Relaxed crystal structures

V2O3F (Cmcm), relaxed in r2SCAN+U+rVV10:
{"group": "Cmcm", "cell": {"a": 6.272, "b": 6.698, "c": 11.902}, "sites": [["V", "4a", 0, 0, 0], ["V", "4c", 0, 0.004, 0.25], ["V", "8f", 0, 0.4562, 0.125], ["O", "8e", 0.3057, 0, 0], ["O", "8f", 0, 0.196, 0.1259], ["O", "8g", 0.1944, 0.4988, 0.25], ["F", "8f", 0, 0.2014, 0.6238]]}

VO2F (Cc), relaxed in r2SCAN+U+rVV10:
{"group": "Ia", "cell": {"a": 7.237, "b": 4.859, "c": 5.277, "beta": 93.43}, "sites": [["V", "4a", 0, 0.0131, 0.068], ["O", "4a", 0.0514, 0.803, 0.3011], ["O", "4a", 0.9461, 0.2996, 0.2079], ["F", "4a", 0.2499, 0.1174, 0.0059]]}

VOF2 (Cc), relaxed in r2SCAN+U+rVV10:
{"group": "Ia", "cell": {"a": 7.228, "b": 5.016, "c": 5.266, "beta": 94.59}, "sites": [["V", "4a", 0.045, 0.0127, 0], ["F", "4a", 0.0637, 0.8215, 0.3203], ["F", "4a", 0.9552, 0.3148, 0.1842], ["O", "4a", 0.26, 0.0985, -0.0037]]}

VO2F (Cc), relaxed in r2SCAN+U+rVV10:
{"group": "Ia", "cell": {"a": 7.387, "b": 4.883, "c": 5.135, "beta": 93.58}, "sites": [["V", "4a", 0, 0.9854, 0], ["O", "4a", 0.0099, 0.7992, 0.3056], ["F", "4a", 0.9038, 0.2976, 0.2074], ["O", "4a", 0.2024, 0.104, 0.0028]]}

VO2F (Cc), relaxed in r2SCAN+U:
{"group": "Ia", "cell": {"a": 7.565, "b": 4.987, "c": 5.158, "beta": 92.5}, "sites": [["V", "4a", 0, 0.9836, 0], ["O", "4a", -0.0006, 0.7893, 0.2976], ["F", "4a", 0.9133, 0.2877, 0.2185], ["O", "4a", 0.2007, 0.0833, 0.0038]]}

VO2F (Pm), relaxed in r2SCAN+U+rVV10:
{"group": "Pm", "cell": {"a": 3.928, "b": 3.518, "c": 6.905, "beta": 107.63}, "sites": [["V", "1a", 0.35, 0, 0.7], ["V", "1b", 0.2779, 0.5, 0.3031], ["O", "1a", 0.5028, 0, 0.9353], ["O", "1b", 0.3595, 0.5, 0.6216], ["O", "1a", 0.2117, 0, 0.3611], ["O", "1b", 0.6851, 0.5, 0.3107], ["F", "1a", 0.8683, 0, 0.6709], ["F", "1b", 0.0574, 0.5, 0.0432]]}

V2O3F3 (Pm), relaxed in r2SCAN+U+rVV10:
{"group": "Pm", "cell": {"a": 3.853, "b": 3.586, "c": 7.108, "beta": 106.86}, "sites": [["V", "1a", 0.37, 0, 0.7], ["V", "1b", 0.2396, 0.5, 0.2755], ["O", "1a", 0.4917, 0, 0.9289], ["F", "1b", 0.3229, 0.5, 0.5991], ["O", "1a", 0.1886, 0, 0.3387], ["O", "1b", 0.6606, 0.5, 0.2925], ["F", "1a", 0.8442, 0, 0.6502], ["F", "1b", 0.0419, 0.5, 0.0257]]}

LiVO2F (Cc), relaxed in r2SCAN+U+rVV10:
{"group": "Ia", "cell": {"a": 7.132, "b": 5.044, "c": 5.329, "beta": 95.21}, "sites": [["Li", "4a", 0.785, -0.0078, 0.43], ["V", "4a", 0.0137, -0.0239, 0.0144], ["O", "4a", 0.0423, 0.8288, 0.3379], ["F", "4a", 0.9145, 0.3137, 0.2028], ["O", "4a", 0.2332, 0.1171, 0.0183]]}

VO2F (Cm), relaxed in r2SCAN+U+rVV10:
{"group": "Im", "cell": {"a": 3.818, "b": 2.83, "c": 8.445, "beta": 89.14}, "sites": [["V", "2a", 0, 0, 0], ["O", "2a", 0.4167, 0, -0.0222], ["O", "2a", 0.9298, 0.5, 0.1241], ["F", "2a", 0.9248, 0.5, 0.8379]]}

VO2F (Pmn21), relaxed in r2SCAN+U+rVV10:
{"group": "Pmn2_1", "cell": {"a": 3.503, "b": 6.058, "c": 8.586}, "sites": [["V", "2a", 0, 0.0944, 0], ["V", "2a", 0, 0.5374, 0.3369], ["O", "2a", 0, 0.9216, 0.1353], ["O", "2a", 0, 0.809, 0.4752], ["O", "2a", 0, 0.3787, 0.8164], ["O", "2a", 0, 0.3617, 0.4689], ["F", "2a", 0, 0.9207, 0.8393], ["F", "2a", 0, 0.3688, 0.1572]]}

VO2F (Pmn21), relaxed in r2SCAN+U:
{"group": "Pmn2_1", "cell": {"a": 3.488, "b": 6.271, "c": 8.823}, "sites": [["V", "2a", 0, 0.1115, 0], ["V", "2a", 0, 0.5279, 0.34], ["O", "2a", 0, 0.9463, 0.1321], ["O", "2a", 0, 0.7906, 0.4763], ["O", "2a", 0, 0.3878, 0.8193], ["O", "2a", 0, 0.3536, 0.4653], ["F", "2a", 0, 0.9415, 0.8453], ["F", "2a", 0, 0.3753, 0.161]]}

VO2F (Pm), relaxed in r2SCAN+U:
{"group": "Pm", "cell": {"a": 3.991, "b": 3.508, "c": 7.178, "beta": 107.09}, "sites": [["V", "1a", 0.35, 0, 0.7], ["V", "1b", 0.3003, 0.5, 0.318], ["O", "1a", 0.5063, 0, 0.9253], ["O", "1b", 0.372, 0.5, 0.6247], ["O", "1a", 0.2319, 0, 0.3757], ["O", "1b", 0.6994, 0.5, 0.3235], ["F", "1a", 0.8828, 0, 0.6754], ["F", "1b", 0.0831, 0.5, 0.07]]}
